Relaxed structures: I4/mmm ZrH2(101) on P63/mcm Y5Si3(10-10)

11 cells of ZrH2(101) on 2 of Y5Si3(10-10), with [31-3] along [1-210]; the film is strained by +1.6% and −3.0% in the plane and +0.6% along its normal. The learned potential PET-MAD placed the film on the substrate, for up to three pairs of terminations. DFT then relaxed up to 6 Å on each side of the interface, with the rest of the substrate held and the rest of the film rigid, and the same atoms of each slab alone.

The interface (88 H, 24 Si, 40 Y and 44 Zr atoms), relaxed in r2SCAN+rVV10:
196
Lattice="0 8.4368 0 -12.7556 0 0 0 0 38.4" pbc="T T F"
Si -7.964 2.404 6.974
Si -1.586 2.404 6.974
Si -11.147 6.027 6.976
Si -4.77 6.027 6.976
Y -9.567 0.005 7.384
Y -3.19 0.005 7.384
Y -6.379 8.428 7.384
Y -0.001 8.428 7.384
Y -11.176 3.236 7.815
Y -4.799 3.236 7.815
Y -7.991 5.195 7.814
Y -1.613 5.195 7.814
Si -11.165 0.955 9.742
Si -4.787 0.955 9.742
Si -7.978 7.477 9.741
Si -1.6 7.477 9.741
Y -7.975 2.166 9.775
Y -1.597 2.166 9.775
Y -11.162 6.266 9.774
Y -4.785 6.266 9.774
Y -11.165 3.198 11.528
Y -4.788 3.198 11.528
Y -7.971 5.238 11.527
Y -1.594 5.238 11.527
Y -9.567 0 12.183
Y -6.378 0 12.183
Y -3.189 0 12.183
Y 0 0 12.183
Si -7.972 2.557 12.626
Si -1.594 2.557 12.626
Si -11.161 5.88 12.626
Si -4.783 5.88 12.626
Si -11.161 1.662 14.176
Si -4.783 1.662 14.176
Si -7.972 6.775 14.176
Si -1.594 6.775 14.176
Y -9.567 4.218 14.619
Y -6.378 4.218 14.619
Y -3.189 4.218 14.619
Y 0 4.218 14.619
Y -1.596 1.005 15.306
Y -7.981 1.055 15.261
Y -11.172 7.42 15.297
Y -4.773 7.412 15.258
Y -4.847 2.036 16.999
Si -1.54 3.246 17.049
Si -7.958 3.357 16.999
Si -11.182 5.155 17.037
Si -4.776 5.165 17.004
Y -7.964 6.469 16.992
Y -11.116 2.069 17.053
Y -1.631 6.356 17.069
Y -7.986 1.155 18.982
Y -11.186 7.406 19.046
Y -4.777 7.485 18.972
Y -1.5 0.916 19.053
Y -3.272 4.001 19.262
Y -6.381 4.412 19.342
Y -12.726 4.184 19.383
Y -9.494 4.435 19.36
Si -10.698 1.781 19.904
Si -4.959 1.756 19.878
Si -7.95 6.904 19.861
Si -1.958 6.424 20.021
H -3.683 4.609 21.243
H -1.08 0.729 21.311
H -11.473 6.893 21.305
H -4.551 8.06 21.279
H -6.976 2.093 21.402
H -12.665 3.854 21.54
H -5.798 5.064 21.466
H -3.275 2.922 21.616
H -9.259 4.5 21.559
Zr -6.441 0.219 21.979
Zr -9.864 8.055 22.026
Zr -3.037 1.054 22.093
Zr -8.797 2.611 22.131
Zr -4.118 6.294 22.112
H -7.99 7.47 22.137
Zr -12.29 1.933 22.168
Zr -5.275 3.254 22.213
Zr -1.822 4.244 22.207
Zr -0.642 7.34 22.189
Zr -11.137 5.083 22.281
Zr -7.617 5.587 22.274
H -10.359 1.432 22.382
H -11.822 0.035 22.853
H -8.294 0.767 22.852
H -4.917 1.36 22.888
H -1.485 2.295 22.887
H -10.745 3.176 22.918
H -7.202 3.701 22.946
H -0.295 5.459 22.932
H -9.534 6.19 22.916
H -6.012 6.799 22.879
H -2.606 7.584 22.855
H -3.752 4.485 23.047
H -6.436 0.15 24.178
H -2.953 0.93 24.198
H -12.2 1.746 24.243
H -8.78 2.496 24.248
H -4.123 6.294 24.23
H -9.899 7.906 24.201
H -5.283 3.212 24.302
H -1.804 4.015 24.283
H -11.078 4.833 24.319
H -7.604 5.554 24.337
H -0.645 7.115 24.256
Zr -4.863 1.332 24.945
Zr -8.335 0.632 24.961
Zr -1.398 2.121 24.97
Zr -10.678 2.952 25.018
Zr -7.198 3.667 25.006
Zr -3.716 4.441 25.02
Zr -0.253 5.23 25.002
Zr -9.524 6.037 25.01
Zr -6.026 6.747 24.983
Zr -2.558 7.499 24.956
Zr -11.82 8.292 24.965
H -0.989 0.231 25.695
H -10.254 1.036 25.665
H -6.765 1.765 25.681
H -3.309 2.515 25.688
H -12.605 3.317 25.698
H -9.106 4.112 25.702
H -5.633 4.84 25.706
H -2.159 5.616 25.702
H -11.44 6.405 25.704
H -7.929 7.173 25.683
H -4.458 7.895 25.684
H -8.306 0.382 27.058
H -4.827 1.149 27.058
H -1.349 1.916 27.058
H -10.626 2.683 27.058
H -7.147 3.45 27.058
H -3.668 4.217 27.058
H -0.189 4.984 27.058
H -9.466 5.751 27.058
H -5.987 6.518 27.058
H -2.508 7.285 27.058
H -11.785 8.052 27.058
Zr -0.944 0.028 27.752
Zr -10.22 0.794 27.752
Zr -6.742 1.562 27.752
Zr -3.263 2.329 27.752
Zr -12.54 3.095 27.752
Zr -9.061 3.862 27.752
Zr -5.582 4.63 27.752
Zr -2.103 5.396 27.752
Zr -11.38 6.163 27.752
Zr -7.901 6.93 27.752
Zr -4.422 7.697 27.752
H -2.854 0.43 28.525
H -12.13 1.198 28.525
H -8.652 1.964 28.525
H -5.173 2.732 28.525
H -1.694 3.498 28.525
H -10.971 4.265 28.525
H -7.492 5.032 28.525
H -4.013 5.799 28.525
H -0.534 6.566 28.525
H -9.811 7.333 28.525
H -6.332 8.1 28.525
H -10.171 0.57 29.883
H -6.692 1.337 29.883
H -3.213 2.104 29.883
H -12.49 2.871 29.883
H -9.011 3.638 29.883
H -5.532 4.405 29.883
H -2.053 5.172 29.883
H -11.33 5.939 29.883
H -7.851 6.706 29.883
H -4.373 7.473 29.883
H -0.894 8.24 29.883
Zr -2.802 0.197 30.555
Zr -12.079 0.964 30.555
Zr -8.6 1.731 30.555
Zr -5.121 2.498 30.555
Zr -1.642 3.265 30.555
Zr -10.919 4.032 30.555
Zr -7.44 4.799 30.555
Zr -3.961 5.566 30.555
Zr -0.483 6.333 30.555
Zr -9.759 7.1 30.555
Zr -6.281 7.867 30.555
H -4.72 0.655 31.44
H -1.242 1.422 31.44
H -10.518 2.189 31.44
H -7.04 2.956 31.44
H -3.561 3.723 31.44
H -0.082 4.49 31.44
H -9.359 5.257 31.44
H -5.88 6.024 31.44
H -2.401 6.791 31.44
H -11.678 7.558 31.44
H -8.199 8.325 31.44

The strained slab of I4/mmm ZrH2(101) alone (88 H and 44 Zr atoms), relaxed in r2SCAN+rVV10:
132
Lattice="0 8.4368 0 -12.7556 0 0 0 0 24" pbc="T T F"
H -4.596 0.129 6.971
H -1.117 0.897 6.971
H -10.394 1.664 6.971
H -6.915 2.43 6.971
H -3.436 3.197 6.971
H -12.713 3.965 6.971
H -9.234 4.732 6.971
H -5.755 5.498 6.971
H -2.276 6.265 6.971
H -11.553 7.033 6.971
H -8.075 7.8 6.971
Zr -6.521 0.588 7.854
Zr -3.042 1.355 7.854
Zr -12.319 2.122 7.854
Zr -8.84 2.89 7.854
Zr -5.361 3.656 7.854
Zr -1.883 4.423 7.854
Zr -11.16 5.191 7.854
Zr -7.681 5.957 7.854
Zr -4.202 6.724 7.854
Zr -0.723 7.491 7.854
Zr -10 8.259 7.854
H -11.911 0.22 8.496
H -8.431 0.987 8.496
H -4.953 1.753 8.496
H -1.474 2.521 8.496
H -10.751 3.288 8.496
H -7.272 4.055 8.496
H -3.793 4.821 8.496
H -0.315 5.589 8.496
H -9.591 6.356 8.496
H -6.112 7.122 8.496
H -2.634 7.889 8.496
H -6.465 0.353 9.861
H -2.987 1.12 9.861
H -12.264 1.887 9.862
H -8.785 2.654 9.862
H -5.306 3.421 9.861
H -1.827 4.188 9.861
H -11.104 4.955 9.862
H -7.625 5.722 9.861
H -4.146 6.489 9.861
H -0.668 7.256 9.862
H -9.944 8.023 9.862
Zr -8.374 0.743 10.612
Zr -4.896 1.51 10.612
Zr -1.417 2.277 10.612
Zr -10.694 3.043 10.612
Zr -7.215 3.811 10.612
Zr -3.736 4.578 10.612
Zr -0.257 5.345 10.612
Zr -9.534 6.111 10.612
Zr -6.055 6.878 10.612
Zr -2.576 7.646 10.612
Zr -11.853 8.412 10.612
H -1.01 0.378 11.316
H -10.287 1.144 11.316
H -6.808 1.912 11.316
H -3.33 2.679 11.316
H -12.606 3.446 11.316
H -9.127 4.212 11.316
H -5.649 4.979 11.316
H -2.17 5.747 11.316
H -11.447 6.513 11.316
H -7.968 7.28 11.316
H -4.489 8.047 11.316
H -8.313 0.471 12.667
H -4.835 1.238 12.667
H -1.356 2.005 12.667
H -10.633 2.772 12.667
H -7.154 3.539 12.667
H -3.675 4.306 12.667
H -0.196 5.073 12.667
H -9.473 5.84 12.667
H -5.994 6.607 12.667
H -2.515 7.374 12.667
H -11.792 8.141 12.667
Zr -0.951 0.117 13.362
Zr -10.227 0.884 13.362
Zr -6.749 1.651 13.362
Zr -3.27 2.418 13.362
Zr -12.546 3.185 13.362
Zr -9.068 3.952 13.362
Zr -5.589 4.719 13.362
Zr -2.11 5.486 13.362
Zr -11.387 6.253 13.362
Zr -7.908 7.02 13.362
Zr -4.429 7.787 13.362
H -2.861 0.52 14.135
H -12.137 1.287 14.135
H -8.659 2.054 14.135
H -5.18 2.821 14.135
H -1.701 3.588 14.135
H -10.978 4.355 14.135
H -7.499 5.122 14.135
H -4.02 5.889 14.135
H -0.541 6.656 14.135
H -9.818 7.423 14.135
H -6.34 8.19 14.135
H -10.178 0.659 15.493
H -6.699 1.426 15.493
H -3.22 2.193 15.493
H -12.497 2.96 15.493
H -9.018 3.727 15.493
H -5.539 4.494 15.493
H -2.06 5.261 15.493
H -11.337 6.028 15.493
H -7.858 6.795 15.493
H -4.38 7.562 15.493
H -0.901 8.329 15.493
Zr -2.809 0.287 16.165
Zr -12.086 1.054 16.165
Zr -8.607 1.821 16.165
Zr -5.128 2.588 16.165
Zr -1.649 3.355 16.165
Zr -10.926 4.122 16.165
Zr -7.447 4.889 16.165
Zr -3.968 5.656 16.165
Zr -0.49 6.423 16.165
Zr -9.766 7.189 16.165
Zr -6.288 7.957 16.165
H -4.727 0.745 17.05
H -1.249 1.511 17.05
H -10.525 2.278 17.05
H -7.047 3.045 17.05
H -3.568 3.812 17.05
H -0.089 4.579 17.05
H -9.366 5.346 17.05
H -5.887 6.113 17.05
H -2.408 6.88 17.05
H -11.685 7.647 17.05
H -8.206 8.414 17.05

The interface (88 H, 24 Si, 40 Y and 44 Zr atoms), relaxed in r2SCAN+rVV10:
196
Lattice="0 8.4368 0 -12.7556 0 0 0 0 38.4" pbc="T T F"
Y -11.173 2.402 6.889
Y -4.795 2.402 6.889
Y -7.967 6.036 6.891
Y -1.589 6.036 6.891
Si -7.977 3.218 7.081
Si -1.599 3.218 7.081
Si -11.164 5.213 7.086
Si -4.786 5.213 7.086
Y -7.974 1.034 8.724
Y -1.597 1.034 8.724
Y -11.163 7.401 8.726
Y -4.786 7.401 8.726
Y -9.565 4.219 9.42
Y -6.377 4.215 9.422
Y -3.187 4.219 9.42
Y 0.001 4.215 9.422
Si -11.155 1.646 9.71
Si -4.778 1.646 9.71
Si -7.971 6.79 9.713
Si -1.593 6.79 9.713
Si -7.972 2.544 11.383
Si -1.594 2.544 11.383
Si -11.162 5.892 11.384
Si -4.784 5.892 11.384
Y -9.567 0 11.802
Y -6.378 0 11.802
Y -3.189 0 11.802
Y 0 0 11.802
Y -11.161 3.192 12.459
Y -4.783 3.192 12.459
Y -7.972 5.245 12.459
Y -1.594 5.245 12.459
Si -11.161 0.895 14.237
Si -4.783 0.895 14.237
Y -7.972 2.165 14.237
Y -1.594 2.165 14.237
Y -11.161 6.272 14.237
Y -4.783 6.272 14.237
Si -7.972 7.542 14.237
Si -1.594 7.542 14.237
Y -4.765 3.184 16.048
Y -1.575 5.272 16.049
Y -11.126 3.199 16.081
Y -7.901 5.286 16.07
Y -12.754 0.003 16.629
Y -6.384 0.108 16.661
Y -9.559 8.412 16.662
Y -3.184 8.4 16.721
Si -8.023 2.608 17.083
Si -1.587 2.603 17.08
Si -11.166 5.908 17.084
Si -4.848 5.856 17.093
Si -4.709 1.644 18.715
Si -7.813 6.842 18.736
Si -11.227 1.771 18.796
Si -1.557 6.815 18.759
Y -3.184 4.275 19.143
Y -6.377 3.987 19.234
Y -12.664 4.346 19.153
Y -9.5 4.474 19.183
Y -8.233 1.108 19.641
Y -1.523 1.089 19.557
Y -4.883 7.362 19.584
Y -11.175 7.508 19.645
H -8.819 5.186 21.331
H -3.979 0.709 21.44
H -9.625 2.048 21.389
H -6.299 3.149 21.408
H -2.993 3.87 21.423
H -12.233 4.398 21.399
H -7.593 0.072 21.524
H -5.186 6.299 21.536
H -0.703 1.344 21.577
H -1.821 6.909 21.741
H -11.058 7.504 21.784
Zr -11.686 2.461 21.917
Zr -7.218 6.555 22.015
Zr -5.934 1.238 22.179
Zr -8.241 3.421 22.187
Zr -4.841 4.431 22.248
Zr -1.377 4.995 22.181
Zr -10.691 5.556 22.233
Zr -2.553 2.059 22.379
Zr -0.257 7.979 22.413
Zr -9.464 0.345 22.482
Zr -3.646 7.433 22.461
H -4.468 2.484 22.917
H -0.857 3.107 22.918
H -10.221 3.684 22.868
H -6.775 4.73 22.922
H -9.108 6.82 22.943
H -11.405 0.754 23.001
H -7.84 1.559 23.017
H -3.236 5.489 22.993
H -12.559 6.071 23
H -5.668 7.775 22.972
H -2.098 0.161 23.08
H -11.744 2.502 24.22
H -7.13 6.397 24.224
H -5.955 1.04 24.28
H -8.238 3.305 24.306
H -4.795 4.109 24.323
H -1.291 4.831 24.283
H -10.596 5.544 24.326
H -2.458 1.802 24.385
H -3.64 7.154 24.437
H -0.151 7.899 24.419
H -9.395 0.196 24.46
Zr -4.391 2.215 25.046
Zr -0.869 2.958 25.019
Zr -10.181 3.659 24.987
Zr -6.71 4.53 25.03
Zr -5.58 7.576 25.044
Zr -11.341 0.67 25.088
Zr -7.843 1.452 25.076
Zr -3.216 5.244 25.063
Zr -12.502 6.003 25.078
Zr -9.015 6.733 25.059
Zr -2.074 8.36 25.119
H -12.063 4.109 25.737
H -8.63 4.848 25.748
H -4.004 0.31 25.778
H -0.489 1.078 25.773
H -9.758 1.814 25.774
H -6.29 2.629 25.755
H -2.795 3.36 25.764
H -5.134 5.677 25.761
H -1.656 6.43 25.764
H -10.925 7.176 25.772
H -7.482 7.958 25.754
H -11.284 0.42 27.124
H -7.806 1.187 27.124
H -4.327 1.954 27.124
H -0.848 2.721 27.124
H -10.125 3.488 27.124
H -6.646 4.255 27.124
H -3.167 5.022 27.124
H -12.444 5.789 27.124
H -8.965 6.556 27.124
H -5.486 7.323 27.124
H -2.008 8.09 27.124
Zr -3.922 0.066 27.819
Zr -0.443 0.833 27.819
Zr -9.72 1.6 27.819
Zr -6.241 2.367 27.819
Zr -2.762 3.134 27.819
Zr -12.039 3.901 27.819
Zr -8.56 4.668 27.819
Zr -5.081 5.435 27.819
Zr -1.602 6.202 27.819
Zr -10.879 6.969 27.819
Zr -7.4 7.736 27.819
H -5.832 0.469 28.592
H -2.353 1.236 28.592
H -11.63 2.003 28.592
H -8.151 2.77 28.592
H -4.672 3.537 28.592
H -1.193 4.304 28.592
H -10.47 5.071 28.592
H -6.991 5.838 28.592
H -3.513 6.605 28.592
H -0.034 7.372 28.592
H -9.311 8.139 28.592
H -0.393 0.608 29.95
H -9.67 1.375 29.95
H -6.191 2.142 29.95
H -2.712 2.909 29.95
H -11.989 3.676 29.95
H -8.51 4.443 29.95
H -5.031 5.21 29.95
H -1.553 5.977 29.95
H -10.829 6.744 29.95
H -7.351 7.511 29.95
H -3.872 8.278 29.95
Zr -5.78 0.235 30.622
Zr -2.301 1.002 30.622
Zr -11.578 1.769 30.622
Zr -8.099 2.537 30.622
Zr -4.62 3.304 30.622
Zr -1.141 4.07 30.622
Zr -10.418 4.837 30.622
Zr -6.939 5.604 30.622
Zr -3.461 6.371 30.622
Zr -12.738 7.138 30.622
Zr -9.259 7.905 30.622
H -7.699 0.693 31.507
H -4.22 1.46 31.507
H -0.741 2.227 31.507
H -10.018 2.994 31.507
H -6.539 3.761 31.507
H -3.06 4.528 31.507
H -12.337 5.295 31.507
H -8.858 6.062 31.507
H -5.379 6.829 31.507
H -1.901 7.596 31.507
H -11.177 8.363 31.507

The interface (88 H, 24 Si, 40 Y and 44 Zr atoms), relaxed in r2SCAN+rVV10:
196
Lattice="0 8.4368 0 -12.7556 0 0 0 0 38.4" pbc="T T F"
Y -7.973 1.085 6.964
Y -1.595 1.085 6.964
Y -11.158 7.353 6.962
Y -4.78 7.353 6.962
Y -12.753 4.222 7.537
Y -9.56 4.218 7.531
Y -6.375 4.222 7.537
Y -3.182 4.218 7.531
Si -11.155 1.629 7.806
Si -4.778 1.629 7.806
Si -7.974 6.803 7.812
Si -1.596 6.803 7.812
Si -7.971 2.568 9.464
Si -1.594 2.568 9.464
Si -11.155 5.871 9.465
Si -4.777 5.871 9.465
Y -12.753 -0.001 9.904
Y -9.564 0.003 9.906
Y -6.375 -0.001 9.904
Y -3.186 0.003 9.906
Y -11.162 3.181 10.562
Y -4.784 3.181 10.562
Y -7.974 5.257 10.562
Y -1.596 5.257 10.562
Si -11.161 0.895 12.335
Si -4.783 0.895 12.335
Y -7.972 2.165 12.335
Y -1.594 2.165 12.335
Y -11.161 6.272 12.335
Y -4.783 6.272 12.335
Si -7.972 7.542 12.335
Si -1.594 7.542 12.335
Y -11.161 3.192 14.113
Y -4.783 3.192 14.113
Y -7.972 5.245 14.113
Y -1.594 5.245 14.113
Y -9.567 0 14.77
Y -6.378 0 14.77
Y -3.189 0 14.77
Y 0 0 14.77
Si -8.022 2.545 15.225
Si -1.586 2.554 15.217
Si -11.157 5.885 15.22
Si -4.792 5.891 15.195
Si -11.204 1.635 16.784
Si -4.762 1.644 16.751
Si -7.978 6.831 16.805
Si -1.602 6.808 16.853
Y -6.397 4.184 17.097
Y -3.193 4.24 17.147
Y -9.584 4.238 17.235
Y -0.027 4.264 17.19
Y -4.794 7.434 17.845
Y -8.036 1.042 17.927
Y -1.612 1.035 17.867
Y -11.207 7.413 17.873
Si -4.834 5.151 19.381
Y -4.732 2.32 19.512
Y -11.296 2.24 19.553
Y -7.749 6.12 19.592
Si -8.201 3.233 19.653
Si -11.148 5.255 19.668
Y -1.808 6.146 19.686
Si -1.482 3.159 19.754
H -11.614 0.645 21.223
H -2.426 8.089 21.227
H -9.135 6.646 21.344
H -5.979 7.431 21.342
H -10.651 3.371 21.45
H -7.06 4.544 21.479
H -0.385 6.006 21.482
H -8.194 1.258 21.624
H -4.736 2.168 21.608
H -3.316 5.382 21.578
Zr -11.285 7.09 21.824
Zr -0.854 1.043 21.892
Zr -12.51 4.1 22.002
Zr -4.377 0.242 22.075
Zr -9.047 4.722 22.051
Zr -5.447 5.628 22.102
Zr -6.734 2.593 22.156
Zr -3.135 3.429 22.174
Zr -10.084 1.644 22.275
H -1.252 2.868 22.331
Zr -7.761 7.887 22.28
Zr -2.012 6.623 22.582
H -2.787 1.421 22.761
H -10.941 5.263 22.798
H -0.299 7.713 22.84
H -9.75 8.174 22.844
H -6.232 0.703 22.886
H -12.042 2.163 22.859
H -8.61 2.93 22.913
H -5.088 3.754 22.9
H -1.605 4.654 22.944
H -7.41 5.961 22.912
H -3.997 6.871 22.924
H -0.801 0.914 24.125
H -11.259 7.005 24.111
H -4.353 0.113 24.195
H -6.626 2.415 24.243
H -3.118 3.156 24.229
H -12.474 3.942 24.154
H -8.958 4.686 24.183
H -5.476 5.468 24.246
H -10.137 1.609 24.29
H -7.796 7.741 24.292
H -1.977 6.256 24.508
Zr -2.729 1.229 24.88
Zr -12.05 2.096 24.944
Zr -10.877 5.128 24.892
Zr -7.401 5.861 24.944
Zr -6.228 0.541 24.98
Zr -8.555 2.828 24.979
Zr -5.062 3.597 24.966
Zr -1.589 4.361 25.009
Zr -3.946 6.691 25.014
Zr -0.387 7.492 24.98
Zr -9.73 8.163 24.961
H -1.207 2.441 25.641
H -11.595 0.206 25.655
H -8.161 0.913 25.677
H -4.633 1.689 25.654
H -10.47 3.239 25.668
H -6.978 3.979 25.667
H -3.507 4.763 25.684
H -0.012 5.551 25.662
H -9.317 6.267 25.651
H -5.869 7.064 25.672
H -2.326 7.834 25.703
H -6.188 0.287 27.03
H -2.709 1.054 27.03
H -11.986 1.821 27.03
H -8.508 2.588 27.03
H -5.029 3.356 27.03
H -1.55 4.122 27.03
H -10.827 4.889 27.03
H -7.348 5.656 27.03
H -3.869 6.423 27.03
H -0.39 7.19 27.03
H -9.667 7.957 27.03
Zr -8.102 0.7 27.725
Zr -4.623 1.467 27.725
Zr -1.145 2.234 27.725
Zr -10.421 3.001 27.725
Zr -6.943 3.768 27.725
Zr -3.464 4.535 27.725
Zr -12.741 5.302 27.725
Zr -9.262 6.069 27.725
Zr -5.783 6.836 27.725
Zr -2.304 7.603 27.725
Zr -11.581 8.37 27.725
H -0.736 0.336 28.498
H -10.012 1.103 28.498
H -6.534 1.87 28.498
H -3.055 2.637 28.498
H -12.332 3.404 28.498
H -8.853 4.171 28.498
H -5.374 4.938 28.498
H -1.895 5.705 28.498
H -11.172 6.472 28.498
H -7.693 7.239 28.498
H -4.215 8.006 28.498
H -8.053 0.476 29.856
H -4.574 1.243 29.856
H -1.095 2.01 29.856
H -10.372 2.776 29.856
H -6.893 3.543 29.856
H -3.414 4.311 29.856
H -12.691 5.077 29.856
H -9.212 5.845 29.856
H -5.733 6.612 29.856
H -2.255 7.378 29.856
H -11.531 8.145 29.856
Zr -0.684 0.103 30.528
Zr -9.961 0.87 30.528
Zr -6.482 1.637 30.528
Zr -3.003 2.404 30.528
Zr -12.28 3.171 30.528
Zr -8.801 3.938 30.528
Zr -5.322 4.705 30.528
Zr -1.843 5.472 30.528
Zr -11.12 6.239 30.528
Zr -7.642 7.006 30.528
Zr -4.163 7.773 30.528
H -2.603 0.561 31.413
H -11.879 1.328 31.413
H -8.4 2.095 31.413
H -4.922 2.862 31.413
H -1.443 3.629 31.413
H -10.72 4.396 31.413
H -7.241 5.163 31.413
H -3.762 5.93 31.413
H -0.283 6.697 31.413
H -9.56 7.464 31.413
H -6.081 8.231 31.413
